Relaxed point defects in Sr5Nb2O10 (P1)

Each is one defect in a periodic cell, named by the atoms that it adds and removes. Nearby atoms may have rearranged, and its site needn't be the most stable one. Unless it was free, the lattice is the bulk crystal's, which may come from another functional.

One interstitial O atom (Nb12O61Sr30), relaxed in r2SCAN+rVV10 with the lattice free:
103
Lattice="8.8061 -5.0822 0.0514 -0.0065 -10.1765 -0.0044 -3.0543 -11.6077 -17.0851" pbc="T T T"
O 3.341 -19.183 -17.032
Sr -0.149 -16.706 -17.02
Sr -3.033 -11.631 -17.028
Sr 2.848 -21.758 -16.949
O 5.189 -21.918 -16.167
O -0.732 -21.88 -16.125
O 2.15 -16.775 -16.124
O -2.505 -13.599 -15.579
Nb -0.541 -13.589 -15.564
O 3.349 -23.756 -15.519
Nb 5.308 -23.806 -15.531
O 0.389 -18.682 -15.548
Nb 2.357 -18.651 -15.518
O -0.727 -15.469 -14.988
O 5.108 -15.502 -14.953
O 2.175 -20.536 -14.939
Sr 5.78 -20.671 -14.068
O 6.227 -23.279 -13.998
Sr -0.124 -20.671 -13.977
O 3.262 -18.091 -13.983
O 0.406 -13.07 -14.031
Sr 2.805 -15.56 -13.936
Sr -0.234 -17.264 -13.432
Sr 5.642 -17.277 -13.358
Sr 2.701 -12.167 -13.361
O 4.136 -20.801 -12.2
O 0.314 -19.085 -11.981
O 6.302 -19.087 -11.996
O 1.28 -15.988 -11.993
O -1.928 -16.647 -11.86
O 3.277 -13.973 -11.918
O -1.67 -10.892 -11.933
O 4.089 -16.563 -11.705
Sr -0.083 -13.821 -11.656
O 1.086 -11.558 -11.699
Sr 2.737 -18.746 -11.594
Sr 5.743 -13.824 -11.582
Nb 5.515 -20.599 -10.87
Nb -0.159 -10.396 -10.666
Nb 2.836 -15.466 -10.598
Sr -0.138 -17.111 -10.072
Sr 5.73 -17.144 -9.859
O 4.977 -11.999 -9.901
O 4.528 -19.304 -9.823
O 1.533 -14.285 -9.75
O -1.58 -14.945 -9.731
Sr 2.58 -12.102 -9.749
O -1.307 -9.105 -9.709
O 2.269 -17.056 -9.628
O -0.664 -11.866 -9.452
O 1.344 -9.953 -9.442
O 4.265 -15.051 -9.331
O 7.208 -20.912 -8.474
Sr 5.825 -13.432 -8.164
Sr -0.126 -13.884 -8.102
Sr 2.903 -8.661 -8.137
Sr -0.074 -10.362 -7.238
O 1.565 -12.337 -7.095
O 4.441 -17.516 -6.81
Sr 3.076 -15.376 -6.816
O 6.317 -15.436 -6.605
O 0.613 -15.526 -6.468
O 3.476 -10.356 -6.474
O 1.171 -8.208 -6.487
O 4.181 -13.165 -6.431
O 7.231 -12.452 -6.43
Sr 5.926 -10.257 -6.355
O 7.208 -18.198 -6.328
Nb 2.842 -11.983 -5.786
Nb 5.87 -17.021 -5.695
Nb 0.05 -6.944 -5.665
O 4.496 -15.983 -4.495
O 2.473 -13.709 -4.465
Sr 5.849 -13.686 -4.493
O 1.537 -11.019 -4.536
Sr 2.894 -8.684 -4.44
O 7.514 -10.818 -4.312
O 5.453 -8.579 -4.34
O -0.38 -8.543 -4.261
O 1.674 -6.433 -4.253
Sr -0.069 -3.472 -4.303
O 7.412 -16.415 -4.23
O 4.636 -11.382 -4.232
Nb 2.929 -5.161 -3.25
Nb -0.042 -10.249 -3.242
Nb 5.9 -10.26 -3.116
O 4.233 -14.186 -2.405
Sr 2.928 -11.935 -2.413
O 1.381 -9.24 -2.358
O 7.137 -9.033 -2.253
Sr 0.052 -6.894 -2.347
Sr 5.861 -6.853 -2.33
O 0.447 -11.761 -2.081
O 1.463 -4.672 -2.056
O 3.411 -6.584 -1.976
O 7.377 -14.867 -1.913
O 6.418 -11.672 -1.885
O 4.431 -9.806 -1.91
Sr 5.738 -13.573 -0.608
Sr 2.852 -8.497 -0.608
Sr -0.088 -3.387 -0.632
O 0.517 -7.676 -0.025
O 3.403 -2.532 -0.046
